Relaxed point defects in SnZnGa2Li4O8 (P43212)

Each is one defect in a periodic cell, named by the atoms that it adds and removes. Nearby atoms may have rearranged, and its site needn't be the most stable one. Unless it was free, the lattice is the bulk crystal's, which may come from another functional.

One interstitial H atom (Ga16HLi32O64Sn8Zn8, charge +1), loosely relaxed in r2SCAN+rVV10:
129
Lattice="0 8.4011 -8.3949 8.4011 0 -8.3949 -8.4011 0 -8.3949" pbc="T T T"
O 1.04 7.238 -21.021
Zn -1.095 7.297 -20.986
Ga 0.997 5.242 -20.948
O -3.162 7.432 -20.89
O 1.022 5.161 -18.994
Li -1.031 5.261 -18.961
Ga 1.05 3.188 -18.855
Zn 3.093 5.292 -18.899
O -3.15 5.356 -18.868
Li 1.086 7.249 -18.891
Ga -3.195 7.354 -18.934
O -1.148 7.412 -18.86
O -0.982 3.112 -18.805
O -5.173 7.383 -18.805
O 3.221 7.361 -18.802
O 0.972 3.166 -16.898
Li 1.068 5.217 -16.866
O -3.221 7.326 -16.898
O 5.184 7.32 -16.897
O -1.05 1.145 -16.832
Ga -0.998 3.14 -16.757
Li 3.095 3.104 -16.788
O -3.033 3.195 -16.834
Sn -3.166 5.253 -16.8
O -5.215 5.362 -16.788
O 3.202 5.357 -16.776
Li -1.024 7.313 -16.804
O 1.16 7.339 -16.767
O -7.256 7.374 -16.776
Ga -5.253 7.398 -16.847
Ga 3.157 7.386 -16.847
Li 7.308 7.424 -16.774
O -1.084 5.169 -16.7
Li 1.044 3.136 -14.784
O -1.026 3.217 -14.801
O -5.281 7.411 -14.802
O 3.129 7.416 -14.8
O 1.163 0.988 -14.675
Li -1.078 1.097 -14.692
O 3.156 3.037 -14.67
Zn -3.095 3.09 -14.698
Li -5.256 5.22 -14.71
O -3.047 5.231 -14.732
Ga -1.05 5.192 -14.656
Li 3.171 5.235 -14.699
O 5.359 5.237 -14.728
O -0.996 7.232 -14.724
O 7.401 7.232 -14.716
Sn -7.35 7.338 -14.7
Sn 1.054 7.337 -14.695
O -7.43 5.261 -14.601
O 0.981 5.267 -14.601
Li -3.168 7.339 -14.613
Li 5.262 7.352 -14.603
O 3.218 1.074 -12.694
Li -1.053 3.147 -12.727
O -0.974 5.213 -12.698
O 7.424 5.22 -12.687
Ga -3.138 0.999 -12.641
Li 1.04 1.032 -12.616
O -1.139 1.058 -12.552
O -3.196 3.029 -12.575
O 5.204 3.03 -12.577
Sn -5.249 3.149 -12.605
Sn 3.162 3.149 -12.608
Li 7.288 3.164 -12.631
O -5.373 5.191 -12.625
O 3.033 5.195 -12.617
Li -3.11 5.28 -12.606
Ga 0.999 5.254 -12.566
Li 5.305 5.305 -12.597
O 1.048 7.244 -12.628
Zn -1.116 7.283 -12.604
O -7.331 3.204 -12.504
O 1.079 3.22 -12.512
Li -5.238 7.31 -12.538
Li 3.185 7.33 -12.531
O -3.185 7.407 -12.515
O -3.109 0.99 -10.584
O 5.269 0.964 -10.61
Li -1.08 5.241 -10.63
O 1.019 5.172 -10.605
Ga -3.205 7.339 -10.56
Li 1.129 7.378 -10.558
Li 3.127 0.982 -10.495
O -7.407 1.15 -10.527
Sn -1.039 1.054 -10.488
O 1.015 1.21 -10.475
O -5.358 3.146 -10.537
Li -3.213 3.142 -10.488
Ga 1.068 3.212 -10.513
O 3.041 3.154 -10.533
Li 5.314 3.202 -10.55
O -3.158 5.342 -10.468
Zn 3.102 5.314 -10.501
O -1.172 7.387 -10.482
Li -5.255 1.042 -10.417
O -0.917 3.134 -10.325
Li 0.848 5.496 -8.688
Li 3.44 2.881 -8.591
Zn 1.123 1.042 -8.396
Zn -7.299 1.102 -8.401
O -0.991 1.187 -8.413
O -3.052 3.196 -8.419
O 1.034 3.218 -8.445
Sn -3.154 5.251 -8.4
O -5.228 0.969 -8.308
Li -3.192 1.047 -8.329
O 3.187 0.96 -8.312
Li 5.286 0.988 -8.297
Ga -1.067 3.149 -8.323
O -1.076 5.159 -8.295
H 1.606 3.762 -7.873
Ga -5.206 1.039 -6.352
O -1.032 3.214 -6.388
Li -1.165 1.003 -6.317
O 1.173 0.986 -6.285
Ga 3.212 1.041 -6.349
O 3.145 3.031 -6.286
Zn -3.107 3.089 -6.291
O -3.231 1.014 -6.21
O 5.186 1.02 -6.206
Ga -1.049 5.197 -6.244
Li 0.872 2.931 -6.054
Ga -3.156 0.981 -4.252
O 3.23 1.072 -4.304
O -1.163 1.028 -4.182
Li 1.076 0.968 -4.164
Sn -1.058 1.034 -2.114

One interstitial H atom (Ga16HLi32O64Sn8Zn8, charge -1), loosely relaxed in r2SCAN+rVV10:
129
Lattice="0 8.4011 -8.3949 8.4011 0 -8.3949 -8.4011 0 -8.3949" pbc="T T T"
O -0.945 7.275 -23.111
O 1.069 7.218 -21.017
Zn -1.102 7.279 -21.008
Ga 1.009 5.236 -20.934
Li 3.163 7.339 -20.877
O -3.174 7.422 -20.889
O 1.018 5.156 -18.986
Li -1.039 5.256 -18.994
O -3.152 5.346 -18.864
Zn 3.104 5.291 -18.885
Ga -3.188 7.343 -18.943
Li 1.105 7.3 -18.895
O -1.154 7.387 -18.877
O -0.994 3.109 -18.804
Ga 1.039 3.185 -18.847
O -5.164 7.372 -18.801
O 3.221 7.378 -18.807
O 0.95 3.155 -16.896
Li 1.046 5.246 -16.888
O -3.214 7.319 -16.894
O 5.165 7.265 -16.886
O -1.06 1.148 -16.825
O -3.04 3.196 -16.815
Sn -3.146 5.245 -16.796
O -5.188 5.357 -16.773
O 3.112 5.42 -16.822
O -7.217 7.333 -16.775
Ga -5.236 7.402 -16.848
Li -1.031 7.385 -16.793
O 1.143 7.363 -16.757
Ga 3.158 7.389 -16.845
Ga -1.008 3.137 -16.748
Li 2.979 3.105 -16.699
Sn 5.181 5.103 -16.69
O -1.076 5.166 -16.69
H 4.261 3.888 -15.54
O -1.036 3.214 -14.786
O -5.259 7.41 -14.796
O 3.112 7.419 -14.783
O 1.108 0.931 -14.675
Li -1.073 1.024 -14.698
Zn -3.089 3.076 -14.689
Li 0.936 3.055 -14.677
Li -5.225 5.214 -14.695
O -3.047 5.238 -14.725
Li 3.098 5.18 -14.709
O -1.009 7.235 -14.711
Sn -7.328 7.312 -14.7
Sn 1.043 7.349 -14.694
Li 5.289 7.382 -14.668
O 2.813 2.899 -14.559
O -7.406 5.248 -14.598
Ga -1.055 5.191 -14.641
O 0.959 5.277 -14.582
O 5.496 5.488 -14.64
Li -3.14 7.371 -14.636
O -0.988 5.22 -12.685
O 7.46 5.214 -12.678
Li 5.27 5.348 -12.674
Ga -3.14 0.98 -12.64
O -1.149 1.021 -12.568
Li 1.042 0.984 -12.59
O 3.226 1.025 -12.647
O -3.198 3.018 -12.574
O 5.175 3.015 -12.603
Sn -5.249 3.13 -12.584
Sn 3.122 3.119 -12.59
Li -1.046 3.158 -12.627
O -5.358 5.177 -12.615
O 3.03 5.179 -12.626
Li -3.121 5.31 -12.594
O 1.036 7.24 -12.62
Zn -1.114 7.28 -12.586
O -7.326 3.202 -12.502
O 1.047 3.225 -12.459
Ga 0.988 5.243 -12.536
Li 3.172 7.327 -12.537
O -3.175 7.398 -12.483
O -3.109 0.951 -10.606
O 5.276 0.96 -10.585
Li -3.06 3.229 -10.568
O 1.042 5.186 -10.581
Sn -1.03 1.04 -10.498
O -7.416 1.145 -10.517
O 1.025 1.13 -10.526
O -5.38 3.133 -10.523
O -0.892 3.106 -10.483
O 3.057 3.146 -10.526
Ga 1.067 3.19 -10.461
Li 5.239 3.168 -10.517
Li -1.049 5.259 -10.505
Zn 3.105 5.303 -10.509
Ga -3.201 7.294 -10.499
Li 1.099 7.296 -10.485
O -1.163 7.383 -10.466
Li 3.142 1.002 -10.446
Li -5.238 1.054 -10.398
O -3.175 5.325 -10.43
O -2.815 3.087 -8.701
O 0.999 3.172 -8.498
Li 1.073 5.235 -8.492
Zn -7.315 1.078 -8.387
O -0.974 1.116 -8.434
Zn 1.125 1.087 -8.41
Li -3.181 1.15 -8.405
Ga -0.955 3.15 -8.384
Li 3.122 3.09 -8.402
Li -1.103 7.284 -8.386
O -5.235 0.974 -8.298
O 3.185 0.966 -8.297
Li 5.237 1.043 -8.333
O -1.08 5.171 -8.298
Li 1.036 3.126 -6.367
O -1.033 3.217 -6.399
Ga -5.236 1.031 -6.328
O 1.165 0.997 -6.266
Ga 3.202 1.033 -6.341
Li -1.081 1.079 -6.315
O 3.164 3.031 -6.262
Zn -3.042 3.056 -6.288
Ga -1.033 5.22 -6.259
O -3.252 1.032 -6.197
O 5.179 1.012 -6.205
O 3.227 1.061 -4.297
Li -1.053 3.162 -4.271
Ga -3.168 0.967 -4.23
O -1.171 1.031 -4.171
Li 1.044 1.017 -4.191
Sn -1.061 1.028 -2.1

One interstitial H atom (Ga16HLi32O64Sn8Zn8, charge +1), loosely relaxed in HSE06:
129
Lattice="0 8.4011 -8.3949 8.4011 0 -8.3949 -8.4011 0 -8.3949" pbc="T T T"
Ga 0.998 5.242 -20.95
O 1.043 7.232 -21.031
Zn -1.092 7.299 -20.986
O -3.161 7.438 -20.881
O 1.021 5.156 -19.001
Li -1.03 5.26 -18.964
Ga 1.046 3.188 -18.855
Zn 3.095 5.289 -18.899
O -3.147 5.363 -18.857
Li 1.088 7.244 -18.89
Ga -3.194 7.356 -18.933
O -1.15 7.425 -18.86
O -0.982 3.105 -18.802
O -5.167 7.383 -18.798
O 3.227 7.36 -18.794
O 0.965 3.167 -16.905
Li 1.068 5.217 -16.869
O -3.222 7.319 -16.9
O 5.183 7.314 -16.898
O -1.053 1.153 -16.842
Ga -1 3.144 -16.758
Li 3.092 3.102 -16.787
O -3.033 3.207 -16.834
Sn -3.157 5.255 -16.797
O -5.198 5.367 -16.786
O 3.215 5.361 -16.775
Li -1.024 7.31 -16.804
O 1.168 7.337 -16.757
O -7.25 7.372 -16.767
Ga -5.251 7.398 -16.845
Ga 3.16 7.386 -16.845
Li 7.306 7.428 -16.772
O -1.089 5.167 -16.7
Li 1.042 3.138 -14.787
O -1.027 3.221 -14.809
O -5.289 7.414 -14.805
O 3.122 7.419 -14.801
O 1.166 0.976 -14.676
Li -1.079 1.099 -14.691
O 3.154 3.032 -14.66
Zn -3.098 3.092 -14.697
Li -5.258 5.217 -14.711
O -3.04 5.233 -14.742
Ga -1.05 5.192 -14.66
Li 3.169 5.236 -14.699
O 5.366 5.24 -14.738
O -0.981 7.228 -14.724
O 7.415 7.23 -14.716
Sn -7.348 7.336 -14.7
Sn 1.058 7.335 -14.695
O -7.43 5.267 -14.599
O 0.977 5.275 -14.598
Li -3.169 7.339 -14.61
Li 5.262 7.353 -14.599
O -5.169 1.076 -12.699
O 3.22 1.08 -12.696
Li -1.052 3.148 -12.733
O -0.968 5.213 -12.707
O 7.429 5.219 -12.695
Ga -3.141 1.001 -12.638
Li 1.041 1.031 -12.619
O -3.208 3.027 -12.574
O 5.191 3.028 -12.577
Sn -5.25 3.142 -12.605
Sn 3.158 3.146 -12.607
Li 7.286 3.166 -12.63
O -5.376 5.175 -12.624
O 3.03 5.182 -12.617
Li -3.11 5.283 -12.608
Ga 1.001 5.252 -12.566
Li 5.307 5.308 -12.597
O 1.05 7.237 -12.637
Zn -1.113 7.287 -12.604
O -1.146 1.06 -12.541
O -7.324 3.205 -12.503
O 1.085 3.221 -12.512
Li -5.237 7.309 -12.536
Li 3.187 7.331 -12.529
O -3.186 7.411 -12.506
O -3.1 0.989 -10.585
O 5.276 0.962 -10.612
Li 5.317 3.202 -10.551
Li -1.081 5.241 -10.635
O 1.019 5.167 -10.61
Ga -3.204 7.34 -10.557
Li 1.135 7.382 -10.561
Li 3.128 0.98 -10.495
Sn -1.041 1.058 -10.486
O 1.002 1.214 -10.477
O -5.367 3.144 -10.546
Li -3.217 3.142 -10.489
Ga 1.065 3.211 -10.52
O 3.034 3.153 -10.543
O -3.156 5.348 -10.459
Zn 3.105 5.311 -10.501
O -1.175 7.402 -10.483
Li -5.253 1.041 -10.414
O -0.915 3.129 -10.323
Li 0.838 5.505 -8.699
Li 3.444 2.871 -8.599
Zn 1.119 1.04 -8.395
Zn -7.301 1.1 -8.402
O -0.995 1.192 -8.421
O -3.052 3.209 -8.42
O 1.033 3.216 -8.45
Sn -3.151 5.255 -8.4
O -5.229 0.965 -8.3
Li -3.195 1.044 -8.326
O 3.188 0.956 -8.303
Li 5.288 0.984 -8.293
Ga -1.074 3.149 -8.326
O -1.082 5.157 -8.295
H 1.602 3.757 -7.884
O -1.033 3.218 -6.397
Ga -5.207 1.038 -6.35
Li -1.167 1.005 -6.316
O 1.176 0.974 -6.282
Ga 3.213 1.04 -6.344
O 3.145 3.025 -6.272
Zn -3.11 3.091 -6.29
O -3.236 1.012 -6.203
O 5.182 1.018 -6.198
Ga -1.046 5.198 -6.247
Li 0.869 2.924 -6.051
Ga -3.159 0.98 -4.25
O -1.172 1.03 -4.172
Li 1.076 0.967 -4.163
Sn -1.06 1.038 -2.115
O 0.981 1.153 -2.133

One interstitial H atom (Ga16HLi32O64Sn8Zn8, charge -1), loosely relaxed in HSE06:
129
Lattice="0 8.4011 -8.3949 8.4011 0 -8.3949 -8.4011 0 -8.3949" pbc="T T T"
O -0.933 7.273 -23.11
O 1.072 7.211 -21.027
Zn -1.099 7.281 -21.008
Ga 1.01 5.235 -20.935
Li 3.164 7.342 -20.873
O -3.174 7.424 -20.88
O 1.019 5.152 -18.992
Li -1.038 5.255 -18.996
Zn 3.104 5.288 -18.885
O -3.149 5.351 -18.854
Ga -3.187 7.344 -18.94
Li 1.108 7.3 -18.896
O -1.156 7.398 -18.879
O -0.989 3.103 -18.8
Ga 1.04 3.185 -18.849
O -5.159 7.373 -18.794
O 3.227 7.38 -18.804
O 0.949 3.154 -16.904
Li 1.048 5.245 -16.891
O -3.217 7.312 -16.895
O 5.164 7.258 -16.889
O -1.061 1.155 -16.833
O -3.033 3.208 -16.813
Sn -3.142 5.248 -16.795
O -5.175 5.358 -16.774
O 3.126 5.425 -16.822
O -7.21 7.329 -16.767
Ga -5.234 7.401 -16.848
Li -1.032 7.386 -16.795
Ga 3.158 7.388 -16.846
Ga -1.004 3.14 -16.747
Li 2.973 3.1 -16.694
Sn 5.181 5.109 -16.689
O -1.081 5.165 -16.686
O 1.147 7.36 -16.749
H 4.247 3.897 -15.545
O -1.032 3.219 -14.791
O -5.265 7.413 -14.799
O 3.103 7.422 -14.786
O 1.112 0.918 -14.675
Li -1.071 1.022 -14.697
Zn -3.089 3.078 -14.688
Li 0.942 3.053 -14.677
Li -5.224 5.213 -14.695
O -3.038 5.238 -14.734
Li 3.091 5.179 -14.711
O 5.501 5.487 -14.655
O -0.996 7.235 -14.71
Sn -7.324 7.308 -14.701
Sn 1.047 7.347 -14.694
Li 5.289 7.379 -14.666
O 2.818 2.889 -14.552
Ga -1.051 5.193 -14.642
O -7.41 5.253 -14.597
O 0.96 5.286 -14.581
Li -3.14 7.371 -14.635
O -0.98 5.221 -12.692
O 7.466 5.214 -12.684
Li 5.269 5.353 -12.683
Ga -3.143 0.979 -12.638
O -1.158 1.02 -12.56
Li 1.042 0.981 -12.59
O 3.228 1.031 -12.647
O -3.211 3.016 -12.573
O 5.162 3.015 -12.603
Sn -5.252 3.127 -12.585
Sn 3.117 3.115 -12.59
Li -1.044 3.158 -12.625
O -5.36 5.165 -12.615
O 3.028 5.164 -12.629
Li -3.116 5.312 -12.593
O 1.039 7.234 -12.631
Zn -1.11 7.284 -12.585
O -7.319 3.203 -12.499
O 1.054 3.227 -12.456
Ga 0.991 5.242 -12.537
Li 3.174 7.329 -12.537
O -3.173 7.402 -12.475
O -3.102 0.949 -10.606
O 5.282 0.959 -10.588
Li -3.06 3.231 -10.564
O 1.041 5.184 -10.588
Sn -1.034 1.041 -10.5
O 1.013 1.13 -10.527
O -5.386 3.132 -10.534
O -0.891 3.096 -10.482
O 3.049 3.146 -10.534
Ga 1.063 3.19 -10.462
Li 5.242 3.167 -10.515
Li -1.048 5.259 -10.504
Zn 3.109 5.302 -10.51
Ga -3.199 7.298 -10.499
Li 1.102 7.294 -10.485
O -1.167 7.397 -10.466
Li 3.141 1 -10.448
Li -5.237 1.053 -10.397
O -3.173 5.333 -10.415
O -2.819 3.108 -8.695
O 0.99 3.171 -8.504
Li 1.069 5.235 -8.495
Zn -7.319 1.072 -8.388
O -0.98 1.121 -8.445
Zn 1.119 1.083 -8.411
Li -3.184 1.156 -8.406
Li 3.119 3.087 -8.403
Ga -0.957 3.151 -8.383
Li -1.104 7.282 -8.385
O -5.236 0.969 -8.293
O 3.184 0.961 -8.291
Li 5.234 1.04 -8.331
O -1.091 5.174 -8.296
Li 1.036 3.125 -6.367
O -1.034 3.223 -6.405
Ga -5.236 1.026 -6.329
O 1.167 0.986 -6.265
Ga 3.202 1.03 -6.34
Li -1.085 1.082 -6.316
O 3.164 3.023 -6.253
Zn -3.045 3.057 -6.283
Ga -1.031 5.221 -6.259
O -3.258 1.031 -6.191
O 5.174 1.009 -6.197
O 3.229 1.068 -4.299
Li -1.052 3.164 -4.273
Ga -3.172 0.966 -4.229
O -1.18 1.032 -4.161
Li 1.044 1.017 -4.191
Sn -1.065 1.034 -2.099
O 0.972 1.147 -2.122

One interstitial H atom (Ga16HLi32O64Sn8Zn8, atomic moments summing to 0.9 μB), loosely relaxed in HSE06:
129
Lattice="0 8.4011 -8.3949 8.4011 0 -8.3949 -8.4011 0 -8.3949" pbc="T T T"
Sn 1.041 7.353 -23.092
Zn -1.115 7.308 -21.002
O 1.006 7.27 -21.033
Ga 0.98 5.273 -20.935
Li 3.157 7.316 -20.934
O -3.181 7.438 -20.903
O 0.99 5.184 -18.979
Li -1.042 5.293 -18.961
Ga 1.033 3.207 -18.869
Zn 3.078 5.312 -18.894
O -3.16 5.363 -18.855
Li 1.07 7.291 -18.895
Ga -3.207 7.358 -18.94
O -1.18 7.417 -18.869
O -1.001 3.113 -18.801
O -5.173 7.392 -18.804
O 3.227 7.368 -18.8
O 0.959 3.177 -16.915
Li 1.039 5.238 -16.895
O -3.221 7.326 -16.891
O 5.184 7.307 -16.9
Ga 3.147 7.377 -16.855
O -1.05 1.159 -16.841
O -3.02 3.218 -16.828
Ga -1.003 3.151 -16.762
Sn -3.168 5.262 -16.789
O -5.195 5.422 -16.788
O 3.214 5.358 -16.782
O 1.151 7.343 -16.76
O -7.249 7.365 -16.761
Ga -5.252 7.414 -16.848
Li -1.059 7.361 -16.799
O -1.099 5.178 -16.69
Li 1.042 3.147 -14.792
O -1.002 3.227 -14.811
O -5.296 7.438 -14.799
O 3.11 7.417 -14.819
O 1.157 0.994 -14.683
Li -1.038 1.116 -14.683
O 3.151 3.036 -14.658
Li -5.313 5.22 -14.727
O -3.049 5.214 -14.727
Ga -1.04 5.196 -14.654
Li 3.155 5.232 -14.706
O 5.354 5.247 -14.741
O -0.993 7.223 -14.719
O 7.399 7.244 -14.735
Sn 1.047 7.333 -14.7
Zn -3.047 3.115 -14.643
O -7.443 5.296 -14.591
O 0.982 5.273 -14.596
Li 5.239 7.348 -14.617
Li -3.176 7.355 -14.606
Ga -3.165 1.008 -12.651
O 3.219 1.08 -12.695
Li -1.04 3.161 -12.652
O -0.963 5.224 -12.703
O 7.406 5.241 -12.701
O -1.158 1.024 -12.567
Li 1.028 1.025 -12.6
O 5.186 3.03 -12.58
Sn 3.145 3.144 -12.6
Sn -5.213 3.203 -12.592
Li 7.293 3.19 -12.622
O 3.035 5.182 -12.616
O -5.426 5.303 -12.583
Li -3.087 5.306 -12.591
Li 5.279 5.328 -12.618
O 1.048 7.232 -12.639
Zn -1.101 7.295 -12.599
O -3.08 3 -12.533
O -7.378 3.246 -12.481
O 1.084 3.223 -12.488
Ga 1.003 5.245 -12.55
O -3.176 7.42 -12.504
Li 3.164 7.356 -12.526
O -3.124 0.972 -10.597
O 5.279 0.964 -10.611
Li 5.336 3.229 -10.572
Li -1.038 5.248 -10.581
O 1.028 5.169 -10.598
Ga -3.205 7.343 -10.552
Li 3.102 0.957 -10.514
Sn -1.06 1.055 -10.506
O -7.421 1.164 -10.527
O 0.983 1.163 -10.524
O 3.048 3.142 -10.545
O -5.377 3.163 -10.534
Li -3.141 3.162 -10.494
Zn 3.094 5.312 -10.495
O -3.149 5.356 -10.464
Li 1.094 7.301 -10.494
O -1.167 7.407 -10.482
Li -5.255 1.054 -10.418
O -0.963 3.115 -10.385
Ga 1.058 3.198 -10.447
Li 3.518 2.793 -8.703
O 0.96 3.168 -8.504
Li 1.051 5.242 -8.484
Zn -7.303 1.105 -8.412
Zn 1.096 1.084 -8.417
O -1.048 1.158 -8.44
Li -5.308 3.108 -8.421
O -3.029 3.209 -8.421
Sn -3.147 5.246 -8.407
Li -1.024 7.342 -8.41
O 3.179 0.914 -8.342
O -5.229 0.978 -8.302
Li 5.306 0.956 -8.277
Li -3.171 1.06 -8.332
Ga -0.998 3.145 -8.342
O -1.082 5.169 -8.294
H 2.193 3.218 -7.4
O 2.905 3.059 -6.723
Ga -5.209 1.047 -6.35
Ga 3.169 1.047 -6.377
O -1.051 3.224 -6.39
Li -1.151 1.035 -6.315
O 1.144 0.97 -6.284
Zn -3.108 3.094 -6.304
Ga -1.055 5.207 -6.256
O -3.239 1.018 -6.201
O 5.125 1.086 -6.231
Li 0.813 2.966 -6.039
O 3.217 1.047 -4.36
Ga -3.158 0.989 -4.25
O -1.174 1.035 -4.17
Li 1.102 0.984 -4.16
Sn -1.056 1.044 -2.112
